Relaxed structures from a DFT study of gaseous LaH2(OH); name: dihydrido(hydroxo)lanthanum

They can include metastable forms and fragments. An ion may have rearranged or come apart. Learned potentials proposed many of the starting structures.

The neutral form of LaH2(OH) (3 H, 1 La and 1 O atoms, singlet), relaxed in ωB97X-D3(BJ):
5
pbc="F F F"
La -0.208 -0.258 0.747
H -1.153 -2.114 0.19
H 1.772 -0.492 1.566
O -0.238 1.161 -0.86
H -0.173 1.704 -1.643

The cation of LaH2(OH) (3 H, 1 La and 1 O atoms, charge +1, doublet), relaxed in ωB97X-D3(BJ):
5
pbc="F F F"
La -0.635 -1.089 0.508
H 1.846 -0.495 0.391
H 1.659 -0.093 1.02
O -1.292 0.474 -0.682
H -1.578 1.203 -1.236

The anion of LaH2(OH) (3 H, 1 La and 1 O atoms, charge -1, doublet), relaxed in ωB97X-D3(BJ):
5
pbc="F F F"
La -0.469 -0.175 0.746
H -0.736 -2.31 0.175
H 1.337 0.012 2.035
O -0.106 0.968 -1.086
H -0.026 1.505 -1.87

The neutral form of LaH(OH) (2 H, 1 La and 1 O atoms, doublet), relaxed in ωB97X-D3(BJ):
4
pbc="F F F"
La -0.602 -0.641 -0.88
H -0.734 1.256 -1.843
O 0.43 -0.431 0.966
H 0.905 -0.184 1.757

The cation of LaH(OH) (2 H, 1 La and 1 O atoms, charge +1, singlet), relaxed in ωB97X-D3(BJ):
4
pbc="F F F"
La -0.851 -0.238 -0.895
H -0.304 1.669 -1.404
O 0.295 -0.656 0.766
H 0.86 -0.774 1.533

The anion of LaH(OH) (2 H, 1 La and 1 O atoms, charge -1, singlet), relaxed in ωB97X-D3(BJ):
4
pbc="F F F"
La -0.548 -0.659 -0.908
H -0.825 1.28 -1.895
O 0.466 -0.337 0.98
H 0.907 -0.284 1.823
